Relaxed structures from a DFT study of PH3 adsorbed on hydroxylated monoclinic HfO2(-111), with 2.3 terminal OH and 2.3 bridging OH per nm²

They can include metastable forms and reference structures, such as a clean host or a free molecule. Learned potentials proposed many of the starting structures, and made any amorphous part.

A slab (H15Hf36O78P), relaxed in r2SCAN+rVV10 with the first 45 atoms held:
130
Lattice="11.8704 0 0 -4.9449 11.0328 0 0 0 28" pbc="T T F"
H 5.751 0.775 5.004
H 0.148 4.439 5
H 6.411 8.122 5.001
O 6.536 0.742 5.556
O 0.933 4.409 5.553
O 7.196 8.091 5.554
H 7.313 2.317 5.789
H 1.708 5.995 5.787
H -3.897 9.674 5.787
O 7.827 3.063 6.194
O 2.221 6.74 6.193
O -3.384 10.418 6.194
O 10.59 0.437 6.717
O 4.985 4.115 6.717
O -0.62 7.793 6.717
O 4.18 0.523 6.891
O -1.425 4.201 6.891
O 4.84 7.878 6.891
O 1.743 1.992 7.309
Hf 9.5 2.307 7.263
O 8.008 5.67 7.308
Hf 3.895 5.984 7.263
O 2.403 9.348 7.307
Hf -1.71 9.662 7.263
Hf 6.26 0.164 7.485
O 8.253 0.694 7.528
Hf 3.756 2.563 7.468
Hf 0.655 3.841 7.484
O 2.648 4.372 7.528
Hf -1.849 6.241 7.467
Hf 6.92 7.519 7.484
O -2.957 8.05 7.527
Hf 4.416 9.918 7.467
Hf 0.508 0.409 7.787
Hf 6.774 4.087 7.787
Hf 1.168 7.764 7.787
O 5.817 2.115 8.188
O 0.213 5.793 8.187
O 6.478 9.47 8.187
O -0.555 2.245 8.378
O 5.71 5.923 8.378
O 0.104 9.6 8.378
O 8.502 3.201 8.729
O 2.897 6.879 8.728
O -2.708 10.556 8.728
O 3.702 2.767 9.435
O -1.906 6.447 9.434
O 4.357 10.126 9.438
O 6.62 0.148 9.794
O 1.008 3.826 9.783
O 7.272 7.505 9.79
O 0.206 0.3 9.94
O 6.472 3.975 9.941
O 0.865 7.656 9.939
Hf 5.497 1.975 10.298
Hf -0.115 5.654 10.294
Hf 6.14 9.341 10.311
Hf -0.267 2.277 10.545
Hf 5.998 5.956 10.544
Hf 0.395 9.635 10.545
O 4.226 0.414 10.612
O -1.383 4.092 10.61
O 4.882 7.765 10.617
O 9.628 1.682 10.687
O 4.02 5.358 10.675
O -1.584 9.037 10.677
Hf -2.697 10.851 10.748
Hf 8.511 3.494 10.752
Hf 2.904 7.171 10.751
Hf 8.377 0.109 11.009
Hf 2.757 3.797 10.982
Hf -2.851 7.474 10.982
O 1.772 1.797 11.351
O 8.036 5.473 11.354
O 2.428 9.147 11.363
O 7.24 1.948 11.516
O 1.626 5.625 11.501
O -3.972 9.307 11.507
O 4.551 3.005 11.849
O -1.058 6.682 11.848
O 5.203 10.342 11.87
O -0.269 2.563 12.571
O 5.988 6.215 12.576
O 0.377 9.894 12.577
O 8.8 3.538 12.92
O 3.191 7.186 12.912
O -2.393 10.885 12.914
O 2.429 3.664 13.082
O -3.185 7.34 13.085
O 3.087 11.009 13.114
Hf 1.474 1.688 13.499
Hf 7.736 5.363 13.508
Hf 2.123 9.028 13.51
O 5.594 1.396 13.75
Hf 7.589 1.935 13.803
Hf 4.494 3.213 13.812
O -0.01 5.077 13.751
Hf 1.983 5.603 13.805
Hf -1.114 6.893 13.81
O 6.253 8.748 13.772
Hf -3.623 9.293 13.781
O 0.248 0.108 13.938
Hf 5.141 10.564 13.889
Hf -1.261 3.477 14.03
O 6.506 3.779 14.007
Hf 4.997 7.142 14.032
O 0.897 7.45 14.009
Hf -0.599 10.825 14.038
O 9.659 1.599 14.404
O 4.059 5.246 14.415
O -1.556 8.925 14.407
O 3.259 1.666 14.577
O -2.345 5.35 14.576
O 3.894 8.971 14.573
O 0.411 2.704 15.104
O 6.683 6.396 15.107
O 1.073 10.066 15.104
H 0.929 3.454 15.501
H 7.194 7.143 15.501
H 1.591 10.816 15.499
O 7.305 1.343 15.736
O 1.704 5.005 15.734
O -3.902 8.783 15.749
H -3.082 8.726 16.248
H 8.102 1.312 16.271
H 2.501 4.96 16.267
P 5.747 10.575 16.706
H 0.014 0.17 17.107
H 5.829 9.417 17.503
H 9.817 0.267 17.554

A slab (H15Hf36O78P), relaxed in r2SCAN+rVV10 with the first 45 atoms held:
130
Lattice="11.8704 0 0 -4.9449 11.0328 0 0 0 28" pbc="T T F"
H 5.751 0.775 5.004
H 0.148 4.439 5
H 6.411 8.122 5.001
O 6.536 0.742 5.556
O 0.933 4.409 5.553
O 7.196 8.091 5.554
H 7.313 2.317 5.789
H 1.708 5.995 5.787
H -3.897 9.674 5.787
O 7.827 3.063 6.194
O 2.221 6.74 6.193
O -3.384 10.418 6.194
O 10.59 0.437 6.717
O 4.985 4.115 6.717
O -0.62 7.793 6.717
O 4.18 0.523 6.891
O -1.425 4.201 6.891
O 4.84 7.878 6.891
O 1.743 1.992 7.309
Hf 9.5 2.307 7.263
O 8.008 5.67 7.308
Hf 3.895 5.984 7.263
O 2.403 9.348 7.307
Hf -1.71 9.662 7.263
Hf 6.26 0.164 7.485
O 8.253 0.694 7.528
Hf 3.756 2.563 7.468
Hf 0.655 3.841 7.484
O 2.648 4.372 7.528
Hf -1.849 6.241 7.467
Hf 6.92 7.519 7.484
O -2.957 8.05 7.527
Hf 4.416 9.918 7.467
Hf 0.508 0.409 7.787
Hf 6.774 4.087 7.787
Hf 1.168 7.764 7.787
O 5.817 2.115 8.188
O 0.213 5.793 8.187
O 6.478 9.47 8.187
O -0.555 2.245 8.378
O 5.71 5.923 8.378
O 0.104 9.6 8.378
O 8.502 3.201 8.729
O 2.897 6.879 8.728
O -2.708 10.556 8.728
O 3.696 2.759 9.434
O -1.909 6.441 9.433
O 4.361 10.121 9.435
O 6.612 0.148 9.791
O 1.006 3.823 9.785
O 7.274 7.505 9.789
O 0.206 0.298 9.938
O 6.469 3.974 9.937
O 0.864 7.658 9.94
Hf 5.492 1.975 10.295
Hf -0.114 5.654 10.293
Hf 6.152 9.334 10.296
Hf -0.27 2.274 10.545
Hf 5.997 5.953 10.545
O 4.226 0.412 10.626
O -1.381 4.088 10.619
O 4.888 7.768 10.62
Hf 0.391 9.633 10.571
O 9.623 1.679 10.676
O 4.021 5.359 10.672
Hf 2.905 7.176 10.749
O -1.587 9.036 10.682
Hf 8.51 3.491 10.752
Hf -2.693 10.85 10.754
Hf 8.359 0.117 10.988
Hf 2.755 3.8 10.977
Hf -2.85 7.471 10.984
O 1.767 1.79 11.356
O 8.033 5.465 11.354
O 2.437 9.152 11.352
O 7.231 1.949 11.512
O 1.63 5.634 11.495
O -3.969 9.311 11.511
O 4.553 3.008 11.842
O -1.058 6.679 11.838
O 5.214 10.362 11.848
O -0.287 2.525 12.578
O 5.983 6.204 12.577
O 0.38 9.876 12.603
O 8.8 3.518 12.925
O 3.2 7.195 12.917
O -2.395 10.889 12.95
O 2.42 3.673 13.062
O -3.194 7.322 13.076
O 3.089 11.016 13.085
Hf 1.464 1.686 13.504
Hf 7.736 5.355 13.51
Hf 2.125 9.03 13.506
O -0.009 5.054 13.734
O 6.264 8.745 13.748
O 5.583 1.391 13.783
Hf 7.585 1.921 13.812
Hf 4.492 3.231 13.8
Hf 1.982 5.603 13.799
Hf -1.111 6.877 13.799
Hf -3.611 9.276 13.794
Hf 5.158 10.563 13.81
O 0.248 0.091 14.015
Hf -1.264 3.462 14.039
O 6.509 3.771 14.009
Hf 5.006 7.147 14.033
O 0.903 7.436 14.006
Hf -0.61 10.833 14.107
O 9.659 1.564 14.418
O 4.055 5.249 14.414
O -1.547 8.874 14.37
O 3.242 1.733 14.563
O -2.343 5.335 14.577
O 3.933 9.013 14.567
O 0.414 2.711 15.105
O 6.682 6.39 15.101
O 1.142 10.046 15.093
H 0.933 3.467 15.492
H 7.197 7.142 15.494
H 1.647 10.796 15.5
O 1.699 5.002 15.729
O -3.876 8.695 15.74
O 7.314 1.342 15.753
H -3.053 8.549 16.214
H 8.126 1.302 16.266
H 2.5 4.962 16.258
P -1.324 11.011 16.839
H 2.297 0.336 17.168
H 4.286 1.009 17.535
H -1.141 9.98 17.786

A slab (H15Hf36O78P), relaxed in r2SCAN+rVV10 with the first 45 atoms held:
130
Lattice="11.8704 0 0 -4.9449 11.0328 0 0 0 28" pbc="T T F"
H 5.751 0.775 5.004
H 0.148 4.439 5
H 6.411 8.122 5.001
O 6.536 0.742 5.556
O 0.933 4.409 5.553
O 7.196 8.091 5.554
H 7.313 2.317 5.789
H 1.708 5.995 5.787
H -3.897 9.674 5.787
O 7.827 3.063 6.194
O 2.221 6.74 6.193
O -3.384 10.418 6.194
O 10.59 0.437 6.717
O 4.985 4.115 6.717
O -0.62 7.793 6.717
O 4.18 0.523 6.891
O -1.425 4.201 6.891
O 4.84 7.878 6.891
O 1.743 1.992 7.309
Hf 9.5 2.307 7.263
O 8.008 5.67 7.308
Hf 3.895 5.984 7.263
O 2.403 9.348 7.307
Hf -1.71 9.662 7.263
Hf 6.26 0.164 7.485
O 8.253 0.694 7.528
Hf 3.756 2.563 7.468
Hf 0.655 3.841 7.484
O 2.648 4.372 7.528
Hf -1.849 6.241 7.467
Hf 6.92 7.519 7.484
O -2.957 8.05 7.527
Hf 4.416 9.918 7.467
Hf 0.508 0.409 7.787
Hf 6.774 4.087 7.787
Hf 1.168 7.764 7.787
O 5.817 2.115 8.188
O 0.213 5.793 8.187
O 6.478 9.47 8.187
O -0.555 2.245 8.378
O 5.71 5.923 8.378
O 0.104 9.6 8.378
O 8.502 3.201 8.729
O 2.897 6.879 8.728
O -2.708 10.556 8.728
O 3.698 2.768 9.435
O -1.905 6.447 9.437
O 4.361 10.122 9.434
O 6.613 0.148 9.785
O 1.007 3.827 9.788
O 7.276 7.503 9.79
O 0.206 0.299 9.939
O 6.47 3.977 9.939
O 0.865 7.654 9.94
Hf 5.49 1.977 10.296
Hf -0.117 5.657 10.302
Hf 6.153 9.331 10.297
Hf -0.267 2.277 10.546
Hf 5.998 5.955 10.546
Hf 0.393 9.632 10.546
O 4.224 0.414 10.614
O -1.381 4.09 10.62
O 4.885 7.769 10.615
O 9.626 1.681 10.677
O 4.02 5.359 10.677
O -1.583 9.036 10.683
Hf 8.51 3.494 10.753
Hf 2.907 7.172 10.751
Hf -2.699 10.85 10.752
Hf 8.362 0.119 10.984
Hf 2.755 3.796 10.986
Hf -2.846 7.471 10.995
O 1.77 1.795 11.356
O 8.034 5.47 11.358
O 2.433 9.15 11.353
O 7.235 1.949 11.502
O 1.631 5.628 11.506
O -3.972 9.305 11.507
O 4.549 3.006 11.848
O 5.212 10.362 11.848
O -1.058 6.677 11.861
O -0.277 2.537 12.578
O 5.984 6.214 12.577
O 0.389 9.904 12.573
O 8.799 3.515 12.918
O 3.205 7.204 12.919
O -2.408 10.886 12.921
O 2.422 3.66 13.087
O -3.182 7.333 13.093
O 3.088 11.015 13.082
Hf 1.472 1.682 13.513
Hf 7.731 5.354 13.511
Hf 2.135 9.04 13.504
O 5.596 1.393 13.743
O 6.256 8.749 13.745
Hf 7.589 1.924 13.807
Hf 4.493 3.212 13.812
O -0.01 5.072 13.764
Hf 1.987 5.608 13.8
Hf -1.116 6.888 13.837
Hf -3.619 9.283 13.805
Hf 5.155 10.567 13.812
O 0.243 0.096 14.007
Hf -1.263 3.464 14.035
O 6.506 3.77 14.007
Hf 5.008 7.146 14.039
O 0.906 7.456 13.973
Hf -0.599 10.825 14.033
O 9.665 1.568 14.409
O 4.057 5.245 14.404
O -1.545 8.931 14.39
O 3.263 1.666 14.575
O -2.355 5.321 14.566
O 3.923 9.02 14.574
O 0.418 2.715 15.103
O 6.683 6.39 15.099
O 1.077 10.06 15.1
H 0.928 3.46 15.509
H 7.202 7.139 15.498
H 1.593 10.809 15.503
O 7.304 1.326 15.731
O 1.702 5.064 15.743
O 7.977 8.68 15.728
H 8.088 1.289 16.285
H 2.489 5.022 16.293
H -3.098 8.62 16.265
H 0.323 7.78 16.42
H -0.944 6.122 16.451
P -0.283 6.953 17.399
H -1.406 7.817 17.543
